Relaxed structures: amorphous SiO2/HfO2 with an oxide layer of 75% Gd and 25% Ti

Each slab has the added oxide between SiO2 below and HfO2 above. Learned potentials melted, quenched and relaxed it. DFT then relaxed only its middle, for up to 12 steps.

A slab (Gd6Hf24O109Si24Ti2), relaxed in r2SCAN:
165
Lattice="10.5 0 0 0 10.5 0 0 0 29" pbc="T T F"
O 6.931 1.698 5.085
O 6.355 4.455 5.315
O 7.755 9.486 5.309
O 8.863 3.273 5.434
O 6.727 7.056 5.584
Si 7.271 3.165 5.729
O 9.401 7.14 5.672
Si 6.895 0.259 5.887
O 0.881 2.665 5.922
O 5.298 10.439 5.889
O 4.234 6.1 5.999
Si 8.002 7.991 5.971
Si 5.842 5.8 6.13
O 1.516 6.285 6.138
O 3.029 1.208 6.507
O 3.01 3.944 6.529
Si 10.006 3.238 6.571
Si 2.876 5.554 6.723
Si 10.464 6.344 6.678
Si 2.219 2.569 6.841
O 10.113 4.796 7.017
Si 4.367 0.51 7.092
O 7.133 3.147 7.342
O 7.339 0.576 7.445
O 8.03 8.326 7.556
O 6.109 5.636 7.717
O 9.803 2.257 7.89
O 5.075 1.674 7.995
O 10.271 7.116 8.102
O 4.183 9.731 8.055
Si 6.678 1.872 8.212
O 2.779 5.827 8.323
O 1.797 2.549 8.421
Si 8.895 7.682 8.761
O 5.673 7.953 9.018
Si 0.379 2.676 9.146
Si 6.296 6.487 9.063
O 7.894 6.579 9.45
Si 4.617 9.092 9.489
O 7.149 2.19 9.739
O 0.677 4.247 9.674
Si 1.978 5.308 9.705
O 9.115 8.85 9.819
O 0.157 1.539 10.264
O 5.587 5.73 10.277
O 1.39 6.698 10.297
O 3.471 8.297 10.368
O 1.169 9.438 10.39
O 5.269 10.184 10.447
O 3.136 4.736 10.713
Si 1.956 8.1 10.882
Si 6.94 3.072 11.113
Si 0.596 0.258 11.185
O 5.309 3.291 11.181
Si 4.66 4.805 11.277
Si 8.95 8.827 11.418
O 7.7 4.42 11.471
O 7.446 8.649 11.949
O 9.715 10.176 11.907
O 9.61 7.442 11.985
O 1.695 0.698 12.229
O 7.453 2.009 12.298
Gd 6.185 10.467 12.307
Gd 7.079 6.255 12.446
O 1.641 7.874 12.513
O 5.051 5.489 12.672
Si 0.253 7.285 13.138
O 0.07 5.717 13.538
O 4.966 1.502 13.584
O 9.53 3.242 13.578
O 1.712 3.629 13.588
Gd 2.674 1.76 13.728
Si 8.25 2.277 13.761
O 5.305 9.078 13.765
Si 0.31 4.158 14.055
O 8.502 0.777 14.266
O 10.212 8.021 14.491
O 7.41 6.123 14.735
O 7.165 2.933 14.822
O 0.951 1.086 15.241
Ti 5.634 1.927 15.181
Si 4.866 9.623 15.185
O 3.418 10.422 15.256
Gd 9.476 9.869 15.563
O 0.145 4.416 15.658
O 5.937 0.205 15.808
O 4.16 2.733 15.891
Gd 9.362 6.324 15.864
O 4.474 5.588 16.059
Hf 6.075 6.666 16.113
O 4.707 8.343 16.208
Ti 2.005 0.306 16.41
O 7.775 8.233 16.395
O 0.991 9.304 16.547
Hf 4.454 4.109 17.32
O 6.446 5.037 17.535
O 1.959 1.701 17.687
Gd 0.604 3.534 17.666
O 9.171 4.91 17.764
O 9.222 2.203 17.942
O 2.588 4.516 17.871
O 9.761 7.371 17.947
O 9.331 9.931 17.918
O 6.013 2.486 17.968
O 2.409 7.324 18.112
O 5.992 7.387 18.097
Hf 4.162 8.451 18.223
Hf 7.747 3.554 18.329
Hf 7.581 8.839 18.37
O 2.806 9.896 18.41
Hf 0.76 8.658 18.453
O 5.627 9.866 18.537
O 4.439 4.915 19.395
Hf 9.431 0.883 19.473
Hf 5.998 1.101 19.494
O 0.679 4.934 19.511
Hf 2.491 5.84 19.464
Hf 9.527 6.059 19.505
Hf 2.258 1.014 19.561
Hf 6.062 6.027 19.594
O 0.632 10.201 19.725
O 7.699 10.346 19.739
O 7.729 4.908 19.86
O 7.789 7.501 19.918
O 4.135 1.805 19.958
O 0.661 2.209 19.983
O 7.687 2.29 20.001
O 4.254 7.444 19.996
O 0.69 7.397 20.067
O 2.453 1.008 21.647
O 5.955 1.009 21.646
O 9.451 1.003 21.644
O 2.447 6.257 21.645
O 5.953 6.259 21.642
O 9.456 6.252 21.642
O 2.453 3.534 21.835
O 5.952 3.535 21.833
O 9.452 3.528 21.838
O 2.453 8.784 21.836
O 5.952 8.785 21.834
O 9.454 8.78 21.835
Hf 0.703 2.415 22.127
Hf 4.202 2.418 22.128
Hf 7.701 2.416 22.129
Hf 0.702 7.663 22.128
Hf 4.201 7.669 22.125
Hf 7.702 7.667 22.123
Hf 2.452 5.001 23.226
Hf 5.953 5.002 23.224
Hf 9.453 5 23.227
Hf 9.453 10.249 23.227
Hf 2.453 10.251 23.228
Hf 5.953 10.252 23.227
O 0.7 1.04 23.599
O 4.203 1.043 23.598
O 7.703 1.042 23.603
O 0.7 6.291 23.603
O 4.201 6.293 23.595
O 7.702 6.294 23.595
O 7.702 9.101 23.65
O 0.704 3.85 23.653
O 4.203 3.852 23.653
O 7.699 3.853 23.653
O 0.703 9.1 23.655
O 4.204 9.101 23.654

A slab (Gd6Hf24O109Si24Ti2), relaxed in r2SCAN:
165
Lattice="10.5 0 0 0 10.5 0 0 0 29" pbc="T T F"
O 0.493 5.216 5.02
O 2.573 7.153 5.208
O 10.473 7.84 5.463
O 10.097 2.412 5.623
Si 1.056 6.641 5.645
O 5.292 7.533 5.727
O 3.752 9.564 5.76
O 7.954 8.522 5.873
Si 0.107 3.94 6.012
O 7.368 5.939 6.087
Si 3.743 7.962 6.06
O 5.491 1.182 6.226
Si 6.806 7.455 6.343
O 10.063 10.273 6.35
Si 9.496 8.738 6.415
O 2.925 1.389 6.499
Si 4.159 0.345 6.652
Si 9.605 1.288 6.731
O 1.523 3.655 6.716
O 8.011 1.134 6.76
O 6.892 3.44 6.88
O 9.396 4.462 6.949
Si 7.82 4.749 7.113
Si 6.64 1.864 7.157
O 1.114 6.364 7.237
Si 2.595 2.684 7.389
O 3.295 7.754 7.624
O 3.906 3.559 7.708
O 6.683 7.696 7.955
O 9.544 8.254 7.976
O 10.08 1.79 8.226
O 5.128 5.672 8.176
O 4.412 10.347 8.188
Si 2.109 6.927 8.369
O 7.615 5.301 8.631
O 6.284 1.548 8.723
O 2.072 2.208 8.825
Si 4.027 4.717 8.829
Si 6.416 6.373 8.839
O 2.701 5.615 9.047
O 1.37 8.02 9.292
Si 5.245 0.514 9.435
Si 0.554 2.34 9.39
O 0.069 3.882 9.513
Si 10.228 7.956 9.454
O 10.156 6.408 10.053
O 6.082 6.946 10.266
O 4.044 1.014 10.377
O 4.107 4.171 10.426
O 9.643 9.033 10.452
O 6.254 10.243 10.524
O 0.413 1.544 10.747
Si 0.093 4.983 10.684
O 1.602 4.763 11.342
Gd 9.301 0.416 11.486
Si 3.008 4.044 11.675
Si 5.585 6.988 11.758
Si 3.581 1 11.926
O 9.553 4.684 11.874
O 4 6.644 11.949
Si 6.056 10.011 12.144
O 3.02 2.499 12.176
O 5.613 8.487 12.379
O 8.601 2.256 12.548
O 2.51 10.444 12.454
O 6.415 5.915 12.566
O 4.993 0.586 12.715
O 7.482 10.089 12.954
Si 9.158 3.645 13.06
O 3.228 4.638 13.279
O 9.923 9.48 13.301
Si 3.628 6.21 13.467
Gd 1.539 9.155 13.767
O 2.457 7.167 14.023
Si 8.478 9.288 14.025
O 10.387 3.463 14.115
O 8.157 4.527 14.087
O 7.972 7.796 14.33
Hf 6.973 6.086 14.453
O 4.811 6.355 14.617
Gd 1.646 3.425 15.265
O 8.647 10.098 15.413
O 3.111 1.653 15.49
O 2.214 9.4 15.893
Gd 8.98 4.102 16.218
Gd 3.645 7.621 16.194
O 0.625 5.108 16.284
O 7.004 5.53 16.331
O 10.427 2.086 16.423
O 7.631 2.202 16.447
Ti 3.452 0.316 16.551
Ti 8.869 0.93 16.622
O 4.873 9.391 16.561
O 2.174 3.68 17.933
O 2.269 7.148 17.872
O 7.359 0.253 18.003
O 2.17 0.523 17.985
O 4.674 0.905 17.995
O 9.959 0.367 18.145
O 5.03 3.88 18.128
O 4.886 7.201 18.079
O 10.129 7.175 18.118
O 7.385 7.463 18.125
O 7.529 3.914 18.206
Gd 0.957 9.013 18.195
Hf 6.33 2.213 18.34
O 10.124 3.847 18.288
Hf 0.927 5.549 18.273
Hf 6.188 9.041 18.315
Hf 6.355 5.614 18.352
Hf 0.893 2.146 18.457
Hf 3.617 3.818 19.588
Hf 3.558 7.229 19.643
Hf 3.574 0.438 19.685
Hf 8.84 7.381 19.655
O 2.58 9.074 19.69
Hf 8.727 0.25 19.76
O 7.71 2.056 19.822
Hf 8.813 3.903 19.774
O 2.455 5.517 19.752
O 2.435 2.117 19.916
O 7.702 5.669 19.893
O 7.645 9.098 19.916
O 5.037 9.217 19.953
O 5.032 2.115 20.114
O 10.238 2.073 20.132
O 4.986 5.616 20.091
O 10.242 5.581 20.12
O 10.189 9.101 20.104
O 3.859 0.356 21.766
O 9.11 0.353 21.762
O 3.859 3.859 21.768
O 9.111 3.854 21.758
O 3.858 7.356 21.769
O 9.108 7.353 21.759
O 1.139 0.352 21.966
O 6.389 0.352 21.953
O 1.14 3.851 21.962
O 6.389 3.852 21.954
O 6.386 7.35 21.96
O 1.139 7.354 21.964
Hf 0.026 2.102 22.248
Hf 5.274 2.102 22.244
Hf 0.027 5.602 22.244
Hf 0.025 9.101 22.247
Hf 5.274 9.102 22.246
Hf 5.272 5.6 22.252
Hf 7.86 0.35 23.344
Hf 7.862 3.849 23.343
Hf 7.863 7.348 23.345
Hf 2.613 0.352 23.354
Hf 2.612 3.852 23.355
Hf 2.612 7.352 23.356
O 3.909 2.105 23.72
O 9.157 2.105 23.718
O 3.909 5.603 23.73
O 9.158 5.599 23.715
O 3.911 9.105 23.725
O 9.158 9.098 23.718
O 1.467 2.102 23.779
O 6.716 2.1 23.767
O 1.466 5.603 23.775
O 6.717 5.598 23.773
O 1.468 9.103 23.779
O 6.717 9.103 23.768

A slab (Gd6Hf24O109Si24Ti2), relaxed in r2SCAN:
165
Lattice="10.5 0 0 0 10.5 0 0 0 29" pbc="T T F"
O 1.396 0.926 5.146
O 4.021 1.155 5.188
O 2.792 8.955 5.193
O 6.609 2.054 5.341
O 0.823 3.657 5.452
Si 2.76 0.124 5.606
O 9.337 1.757 5.593
O 4.261 6.503 5.643
O 4.731 3.863 5.716
Si 0.438 2.083 5.836
Si 5.057 2.26 5.874
O 1.676 6.366 6.04
Si 2.963 7.455 6.024
Si 7.914 2.068 6.347
O 9.622 5.495 6.253
Si 0.707 5.04 6.39
Si 5.08 5.308 6.441
O 6.716 5.609 6.454
Si 8.201 5.135 7.023
O 8.079 3.522 7.051
O 2.84 0.066 7.226
O 0.707 1.94 7.418
O 7.493 1.018 7.537
O 5.08 1.998 7.487
O 3.342 8.028 7.501
O 5.368 9.921 7.8
O 1.086 4.467 7.902
O 4.499 5.243 7.971
Si 3.788 9.513 7.994
Si 6.01 0.874 8.216
O 8.447 5.785 8.48
Si 0.792 3.009 8.621
O 9.785 2.99 9.246
Si 4.266 5.735 9.511
O 2.628 5.939 9.532
O 3.463 9.538 9.57
O 6.152 0.967 9.8
O 1.738 2.966 9.937
Si 8.901 6.282 9.948
O 0.01 6.627 9.936
O 5.026 7.077 9.925
Si 1.513 6.463 10.541
Si 9.13 3.302 10.668
O 4.683 4.693 10.73
O 8.007 7.354 10.739
O 8.774 4.878 10.847
O 8.389 10.196 10.852
Si 7.293 0.867 10.961
O 7.893 2.388 11.004
Si 3.026 9.165 11.068
O 2.033 7.865 11.171
Si 1.339 3.539 11.416
O 2.155 0.017 11.47
O 1.382 5.162 11.63
O 10.304 3.142 11.819
Gd 5.713 6.856 11.976
O 4.284 8.982 12.111
Ti 8.469 8.807 12.171
O 6.481 0.736 12.329
O 2.308 2.694 12.404
Si 2.573 1.042 12.634
Gd 4.653 3.493 12.6
O 4.162 1.165 12.811
O 9.76 7.659 12.757
O 6.74 8.664 12.889
O 7.222 5.706 13.149
Gd 9.33 5.378 13.231
Ti 5.447 10.092 13.291
O 9.03 9.993 13.618
O 4.474 5.456 13.755
O 1.848 0.484 13.96
O 5.941 2.918 14.185
O 2.371 7.812 14.317
Gd 0.318 8.573 14.659
O 8.563 3.945 14.763
O 6.675 0.111 14.882
O 4.289 10.157 14.907
Si 8.303 10.436 15.025
Gd 6.497 4.995 15.138
O 10.121 6.295 15.058
Hf 3.487 6.592 15.221
Si 2.817 0.303 15.295
O 8.827 1.375 15.512
O 0.482 2.974 15.456
Hf 5.429 1.748 15.726
Si 9.416 2.89 15.677
O 5.409 7.139 15.722
O 3.333 1.779 15.766
O 2.011 5.336 15.77
O 8.834 9.237 16.015
O 1.83 9.937 16.205
Si 0.633 6.041 16.291
O 5.331 3.629 16.47
O 0.717 7.599 16.786
Gd 1.886 3.268 17.183
O 9.04 3.312 17.204
O 3.389 7.338 17.301
Hf 5.36 8.155 17.487
O 6.165 1.533 17.585
O 0.3 5.202 17.639
O 7.238 7.037 17.641
O 6.886 9.548 17.93
O 3.588 4.691 18.018
Hf 8.658 8.637 18.046
Hf 1.971 8.824 17.955
O 3.868 9.694 17.984
O -0.001 9.587 18.175
O 3.428 2.119 18.384
Hf 5.083 3.31 18.478
O 7.097 4.183 18.51
O 0.657 2.087 18.558
Si 8.544 3.398 18.701
O 5.278 7.122 19.221
Hf 6.876 0.59 19.367
O 8.537 1.913 19.36
Hf 3.472 6.01 19.405
Hf 7.03 6.031 19.395
O 8.977 7.087 19.41
O 1.762 7.291 19.381
Hf 3.785 0.564 19.507
Hf 10.451 0.617 19.46
Hf 0.225 5.969 19.517
O 9.125 4.479 19.818
O 8.639 9.89 19.834
O 1.889 10.152 19.808
O 5.416 1.91 19.94
O 1.816 4.771 19.992
O 5.241 4.774 19.983
O 5.375 9.87 20.035
O 0.079 0.594 21.577
O 3.589 0.594 21.579
O 7.079 0.594 21.58
O 0.084 5.845 21.577
O 3.587 5.843 21.578
O 7.081 5.844 21.578
O 0.084 3.314 21.766
O 3.586 3.313 21.768
O 7.088 3.314 21.77
O 0.08 8.565 21.78
O 3.583 8.564 21.777
O 7.078 8.563 21.779
Hf 1.835 4.428 22.055
Hf 5.336 4.431 22.055
Hf 8.835 4.429 22.056
Hf 1.831 9.676 22.061
Hf 5.331 9.681 22.067
Hf 8.828 9.677 22.064
Hf 0.082 1.841 23.16
Hf 3.583 1.842 23.162
Hf 7.083 1.843 23.164
Hf 0.08 7.088 23.167
Hf 3.582 7.089 23.166
Hf 7.078 7.088 23.168
O 1.832 0.542 23.534
O 5.332 0.546 23.543
O 8.829 0.543 23.536
O 1.831 5.789 23.533
O 5.332 5.791 23.537
O 8.832 5.791 23.535
O 1.832 2.984 23.58
O 5.334 2.988 23.581
O 8.836 2.986 23.586
O 1.831 8.232 23.589
O 5.329 8.235 23.596
O 8.827 8.232 23.591

A slab (Gd6Hf24O109Si24Ti2), relaxed in r2SCAN:
165
Lattice="10.5 0 0 0 10.5 0 0 0 29" pbc="T T F"
O 1.267 0.123 5.21
O 0.49 7.967 5.314
O 6.557 0.323 5.404
O 2.345 2.781 5.382
O 3.813 0.568 5.522
O 9.202 10.196 5.451
O 9.549 5.747 5.703
Si 2.338 1.19 5.839
O 5.148 8.707 5.811
Si 0.176 9.542 5.782
O 1.743 5.409 5.867
O 7.135 4.186 6.028
O 4.388 4.452 6.095
Si 0.481 6.482 6.1
O 7.004 6.656 6.123
Si 5.132 10.328 6.067
Si 2.765 4.144 6.237
Si 7.849 10.387 6.335
Si 8.097 5.47 6.404
Si 6.256 7.944 6.742
Si 5.749 4.013 6.918
O 7.51 8.94 7.006
O 1.971 1.234 7.423
O 0.181 9.492 7.396
O 5.652 2.505 7.472
O 7.8 0.941 7.597
O 5.297 0.058 7.693
O 0.517 6.892 7.674
O 2.685 3.723 7.807
O 3.042 6.274 7.929
O 8.501 5.274 7.979
O 5.387 7.601 8.073
Si 6.307 1.23 8.244
O 5.978 4.854 8.309
Si 0.326 8.301 8.464
Si 2.272 2.344 8.553
Si 4.192 6.798 8.742
Si 7.378 5.277 9.122
O 9.508 8.334 9.401
O 1.622 8.623 9.364
O 3.505 1.763 9.487
O 0.958 2.331 9.56
O 6.469 1.302 9.842
O 7.511 6.719 9.891
O 7.666 4.226 10.294
O 4.281 6.787 10.329
Si 8.839 7.43 10.544
Si 1.635 9.273 10.844
O 0.546 0.013 10.943
Si 3.451 1.051 10.947
Si 0.684 1.643 11.033
O 3.106 9.972 10.978
O 9.918 6.415 11.163
Si 6.339 1.348 11.46
O 2.229 1.815 11.711
O 4.766 1.331 11.803
Si 7.124 4.336 11.826
O 1.654 5.269 11.835
O 5.844 5.359 11.821
Si 5.012 6.781 11.768
O 5.867 8.157 11.824
O 8.419 8.322 11.846
O 1.359 8.076 11.876
O 10.27 2.409 12.096
O 6.9 2.73 12.088
Si 0.766 6.549 12.134
O 7.03 0.054 12.152
Si 7.078 8.97 12.498
O 8.149 4.774 12.99
O 3.968 6.929 12.995
Gd 1.776 3.538 13.146
O 0.294 6.568 13.705
Gd 8.923 2.853 14.088
O 7.193 8.583 14.076
O 2.974 4.91 14.344
Si 3.99 6.154 14.437
Gd 8.693 6.567 14.36
O 1.486 1.535 14.541
O 6.943 1.979 14.55
O 5.545 5.704 14.563
O 0.32 3.89 14.8
O 8.177 4.291 15.735
Gd 1.312 5.64 15.806
O 3.466 6.932 15.783
O 5.137 10.488 15.858
Ti 6.247 1.488 16.028
Ti 1 2.237 16.025
Hf 6.594 8.901 16.069
O 7.641 0.019 16.159
Hf 6.374 4.975 16.158
O 7.284 6.931 16.179
O 5.28 3.258 16.348
O 9.92 6.865 16.254
O 9.589 2.112 16.421
O 2.263 3.502 16.558
O 1.66 1.112 17.491
O 5.221 8.468 17.55
Gd 3.673 10.362 17.626
O 4.998 5.402 17.69
O 7.146 1.962 17.817
Hf 3.796 3.659 17.808
Hf 8.758 3.421 17.881
O 2.409 5.532 17.913
Hf 8.831 6.788 17.894
O 2.398 8.537 17.875
O 7.863 8.658 17.925
Gd 8.837 0.297 18.025
O 7.534 5.15 17.978
Hf 3.779 7.065 18.073
O 4.327 1.819 18.236
O 10.138 4.87 18.155
O 9.874 2.217 19
O 10.461 7.17 19.132
O 0.018 10.193 19.245
Hf 1.166 1.505 19.399
Hf 1.141 5.357 19.423
Hf 6.404 8.732 19.442
O 5.204 10.342 19.374
Hf 5.992 1.771 19.513
Hf 6.244 5.266 19.541
Hf 1.243 8.708 19.494
O 5.025 3.663 19.625
O 5.124 7.043 19.643
O 2.09 3.452 19.652
O 7.618 0.017 19.913
O 7.616 3.49 19.888
O 7.698 6.915 19.89
O 2.458 10.438 19.929
O 2.449 6.942 19.951
O 6.492 5.209 21.541
O 6.495 8.704 21.549
O 1.249 1.709 21.55
O 6.495 1.715 21.556
O 1.24 5.213 21.554
O 1.242 8.703 21.556
O 3.773 1.707 21.749
O 9.021 1.711 21.744
O 3.766 5.209 21.743
O 3.77 8.707 21.744
O 9.019 5.211 21.753
O 9.02 8.712 21.757
Hf 2.656 3.458 22.034
Hf 7.905 3.462 22.034
Hf 2.652 6.958 22.038
Hf 7.907 6.96 22.034
Hf 2.658 10.457 22.035
Hf 7.908 10.461 22.04
Hf 5.241 1.708 23.139
Hf 10.492 1.711 23.133
Hf 5.243 5.208 23.126
Hf 10.49 5.21 23.142
Hf 5.241 8.706 23.131
Hf 10.493 8.71 23.143
O 1.285 3.462 23.506
O 6.535 3.465 23.506
O 1.284 6.961 23.516
O 6.534 6.955 23.502
O 1.286 10.46 23.506
O 6.534 10.458 23.507
O 4.094 3.46 23.56
O 9.344 3.459 23.563
O 4.094 6.958 23.558
O 9.343 6.961 23.568
O 4.095 10.456 23.562
O 9.346 10.467 23.568

A slab (Gd6Hf24O109Si24Ti2), relaxed in r2SCAN:
165
Lattice="10.5 0 0 0 10.5 0 0 0 30" pbc="T T F"
O 7.506 3.908 5.48
O 5.923 6.235 5.67
O 10.264 2.8 5.758
Si 6.281 4.722 6.241
Si 8.931 3.667 6.266
O 4.933 3.802 6.313
O 3.517 6.931 6.299
O 5.306 8.948 6.312
O 1.143 0.468 6.388
O 2.437 2.69 6.394
Si 5.055 7.336 6.536
O 4.754 1.205 6.606
O 9.44 5.187 6.576
Si 0.943 2.064 6.673
O 1.452 8.335 6.794
Si 3.985 2.627 6.943
O 1.377 5.684 7.119
Si 2.263 7.018 7.302
Si 4.836 10.209 7.27
Si 1.723 9.815 7.373
O 8.547 2.899 7.649
O 6.855 5.044 7.731
O 3.308 9.922 7.698
Si 10.419 5.594 7.798
O 5.298 7.05 8.123
O 0.447 2.175 8.243
O 3.798 2.827 8.547
O 10.167 6.987 8.574
O 5.816 10.239 8.576
Si 6.586 6.3 8.715
Si 9.658 3 8.828
O 7.691 7.498 8.78
O 1.031 9.946 8.794
O 2.628 7.058 8.883
O 10.247 4.505 8.98
Si 9.052 7.486 9.665
Si 3.528 2.549 10.111
O 4.069 9.046 10.148
Si 5.124 10.274 10.101
O 6.514 5.639 10.192
O 9.604 8.883 10.208
O 9.632 2.336 10.294
Si 3.081 7.787 10.259
Si 0.618 9.456 10.274
O 4.361 1.19 10.39
O 1.947 2.287 10.4
O 1.664 8.368 10.872
Si 0.538 1.822 11.005
O 3.926 3.868 10.969
O 8.798 6.564 11.023
O 3.834 6.637 11.087
O 0.537 0.242 11.241
O 6.209 10.075 11.27
Si 7.447 5.661 11.528
Si 3.382 5.211 11.756
O 1.786 5.259 11.775
O 8.209 4.326 11.995
O 0.372 2.568 12.446
Gd 10.388 4.898 12.572
O 6.553 6.277 12.734
Si 6.087 0.1 12.834
O 6.75 1.536 12.988
O 4.472 0.174 13.152
O 4.102 5.249 13.212
O 6.761 9.508 13.829
Gd 8.007 2.924 13.945
Si 5.492 5.778 13.904
O 2.125 1.11 14.039
Si 1.002 2.28 13.999
O 1.484 3.789 14.286
Si 3.566 0.401 14.473
O 9.299 4.865 14.501
O 6.126 4.46 14.622
O 9.583 8.992 14.62
O 10.12 1.897 14.718
O 5.036 7.102 14.81
O 3.172 9.337 14.962
Ti 7.895 8.91 15.146
O 7.74 7.12 15.518
O 4.29 1.254 15.608
Si 3.928 7.975 15.646
O 2.616 7.045 15.788
Gd 0.8 8.5 15.827
O 7.643 2.145 15.952
Ti 8.801 5.761 16.022
Gd 1.877 4.952 16.11
Gd 5.587 2.909 16.232
O 0.001 6.436 16.43
Gd 9.597 1.723 16.85
O 7.643 9.719 16.8
O 3.782 4.177 16.962
O 7.664 4.687 17.025
O 4.433 8.573 17.085
O 0.32 10.164 17.089
O 0.586 3.526 17.246
O 5.742 3.067 18.574
O 1.993 8.341 18.593
Hf 3.79 9.55 18.711
O 5.607 0.128 18.802
O 2.26 0.404 18.786
O 9.119 0.564 18.828
O 9.026 3.148 18.798
O 2.103 5.396 18.758
O 5.647 5.669 18.8
O 9.239 8.512 18.807
Hf 7.565 9.737 18.753
Hf 4.033 4.45 18.873
O 9.146 5.706 18.87
Hf 0.214 4.389 18.989
Hf 7.387 4.408 18.993
Hf 0.427 9.645 19.033
O 3.716 2.843 20.048
O 7.118 8.143 19.971
O 4.025 8.121 20.084
Hf 5.63 1.645 20.206
O 0.571 2.855 20.233
Hf 2.088 6.95 20.186
Hf 9.144 7.101 20.269
Hf 2.178 1.594 20.369
Hf 9.048 1.835 20.361
Hf 5.625 6.905 20.359
O 7.285 2.903 20.535
O 0.444 8.114 20.545
O 7.4 0.399 20.699
O 0.408 5.645 20.736
O 3.857 5.641 20.725
O 0.396 0.37 20.75
O 3.917 0.386 20.786
O 7.392 5.675 20.756
O 2.14 1.545 22.401
O 5.641 1.549 22.401
O 9.141 1.544 22.403
O 2.139 6.792 22.385
O 5.636 6.796 22.385
O 9.143 6.793 22.389
O 2.14 4.263 22.586
O 5.641 4.267 22.588
O 9.144 4.263 22.584
O 2.139 9.518 22.593
O 5.641 9.521 22.596
O 9.139 9.517 22.592
Hf 0.39 0.131 22.884
Hf 3.89 0.131 22.884
Hf 7.391 0.133 22.886
Hf 0.392 5.379 22.867
Hf 3.89 5.379 22.867
Hf 7.393 5.379 22.865
Hf 2.14 2.794 23.984
Hf 5.642 2.797 23.983
Hf 9.142 2.797 23.983
Hf 2.139 8.038 23.974
Hf 5.639 8.039 23.974
Hf 9.139 8.041 23.976
O 0.393 6.743 24.344
O 3.888 6.742 24.343
O 7.388 6.744 24.338
O 0.393 1.498 24.36
O 3.891 1.497 24.359
O 7.391 1.499 24.36
O 0.39 3.941 24.402
O 3.889 3.94 24.4
O 7.394 3.942 24.398
O 0.388 9.185 24.406
O 3.888 9.183 24.404
O 7.391 9.185 24.407
